Relaxed structures: Fm-3m K2Se(111) on R-3c TeO3(01-12)

2 cells of K2Se(111) on 2 of TeO3(01-12), with [10-1] along [01-1-1]; the film is strained by +4.4% and −4.0% in the plane and +0.0% along its normal. The learned potential PET-MAD placed the film on the substrate, for up to three pairs of terminations. DFT then relaxed up to 6 Å on each side of the interface, with the rest of the substrate held and the rest of the film rigid, and the same atoms of each slab alone.

The interface (20 K, 72 O, 10 Se and 24 Te atoms), relaxed in r2SCAN+rVV10:
126
Lattice="0 5.1811 0 -9.7661 0 0 0 0 57.6" pbc="T T F"
O -7.958 4.127 6.98
O -3.075 4.127 6.98
O -6.298 2.418 8.151
O -1.415 2.418 8.151
O -5.63 5.045 8.253
O -0.747 5.045 8.253
Te -7.312 4.055 8.654
Te -2.429 4.055 8.654
Te -4.897 1.45 9.003
Te -0.014 1.45 9.003
O -8.118 0.573 9.289
O -3.235 0.573 9.289
O -8.855 3.06 9.384
O -3.972 3.06 9.384
O -6.631 3.898 10.521
O -1.748 3.898 10.521
O -5.68 1.294 10.687
O -0.796 1.294 10.687
O -8.91 4.711 11.846
O -4.027 4.711 11.846
O -8.198 2.102 11.863
O -3.315 2.102 11.863
Te -9.762 1.151 12.436
Te -4.879 1.151 12.436
Te -7.322 3.747 12.357
Te -2.439 3.747 12.357
O -6.447 0.186 12.911
O -1.564 0.186 12.911
O -5.761 2.777 12.911
O -0.877 2.777 12.911
O -9.08 1.013 14.186
O -4.196 1.013 14.186
O -8.011 3.604 14.186
O -3.128 3.604 14.186
O -6.447 1.84 15.462
O -1.564 1.84 15.462
O -5.761 4.431 15.462
O -0.877 4.431 15.462
Te -4.883 0.869 15.96
Te 0 0.869 15.96
Te -7.325 3.459 15.96
Te -2.442 3.459 15.96
O -8.889 2.487 16.459
O -4.005 2.487 16.459
O -8.202 5.078 16.459
O -3.319 5.078 16.459
O -5.57 0.724 17.734
O -0.686 0.724 17.734
O -6.638 3.314 17.734
O -1.755 3.314 17.734
O -8.202 1.551 19.009
O -3.319 1.551 19.009
O -8.889 4.141 19.009
O -4.005 4.141 19.009
Te -4.883 0.579 19.508
Te 0 0.579 19.508
Te -7.325 3.17 19.508
Te -2.442 3.17 19.508
O -5.761 2.198 20.007
O -0.877 2.198 20.007
O -6.447 4.788 20.007
O -1.564 4.788 20.007
O -9.08 0.434 21.282
O -4.196 0.434 21.282
O -8.011 3.025 21.282
O -3.128 3.025 21.282
O -6.447 1.261 22.557
O -1.564 1.261 22.557
O -5.761 3.852 22.557
O -0.877 3.852 22.557
Te -2.438 2.883 23.009
Te -4.884 0.285 23.102
Te -0.005 0.291 23.088
Te -7.325 2.88 23.07
O -8.906 1.926 23.554
O -3.978 1.916 23.583
O -8.197 4.51 23.574
O -3.298 4.484 23.579
O -1.626 2.757 24.741
O -5.491 0.119 24.907
O -0.744 0.185 24.881
O -6.65 2.729 24.862
O -8.244 0.91 26.007
O -9.023 3.506 26.015
O -3.265 0.93 26.073
O -4.019 3.434 26.176
Te -2.379 2.552 26.399
Te -7.386 2.571 26.618
Te -9.735 5.132 26.677
Te -4.821 5.151 26.777
O -5.791 1.571 27.229
O -1.65 4.123 27.157
O -6.439 4.203 27.172
O -1.017 1.574 27.29
O -9.189 5.015 28.41
O -4.181 5.028 28.479
K -6.823 0.418 29.533
K -1.855 4.556 29.709
Se -2.659 1.75 31.836
Se -7.592 3.305 31.777
K -4.572 4.205 32.491
K -9.421 0.823 32.563
K -2.814 1.218 34.976
K -7.689 3.69 34.959
Se -9.38 1.159 36.038
Se -4.497 3.75 36.038
K -6.165 1.157 37.144
K -1.282 3.748 37.144
K -9.346 1.156 39.339
K -4.463 3.747 39.339
Se -6.125 1.159 40.447
Se -1.242 3.75 40.447
K -2.91 1.157 41.553
K -7.793 3.748 41.553
K -6.091 1.156 43.749
K -1.208 3.747 43.749
Se -2.869 1.159 44.856
Se -7.752 3.75 44.856
K -9.421 1.157 45.963
K -4.537 3.748 45.963
K -2.807 1.161 48.139
K -7.69 3.752 48.139
Se -9.353 1.159 49.276
Se -4.47 3.75 49.276
K -6.117 1.159 50.351
K -1.234 3.75 50.351

The strained slab of Fm-3m K2Se(111) alone (20 K and 10 Se atoms), relaxed in r2SCAN+rVV10:
30
Lattice="0 5.1811 0 -9.7661 0 0 0 0 33.6" pbc="T T F"
K -6.304 1.14 6.891
K -1.422 3.747 6.895
Se -3.053 1.149 7.991
Se -7.932 3.736 7.996
K -9.581 1.147 9.13
K -4.699 3.738 9.133
K -2.94 1.14 11.304
K -7.822 3.73 11.305
Se -9.49 1.14 12.395
Se -4.607 3.731 12.395
K -6.275 1.138 13.502
K -1.392 3.728 13.502
K -9.456 1.137 15.697
K -4.573 3.727 15.697
Se -6.235 1.14 16.805
Se -1.352 3.731 16.805
K -3.02 1.138 17.911
K -7.903 3.728 17.911
K -6.201 1.137 20.107
K -1.318 3.727 20.107
Se -2.979 1.14 21.214
Se -7.863 3.731 21.214
K -9.531 1.138 22.32
K -4.648 3.728 22.32
K -2.917 1.142 24.496
K -7.8 3.732 24.496
Se -9.463 1.14 25.634
Se -4.58 3.73 25.634
K -6.227 1.14 26.709
K -1.344 3.73 26.709
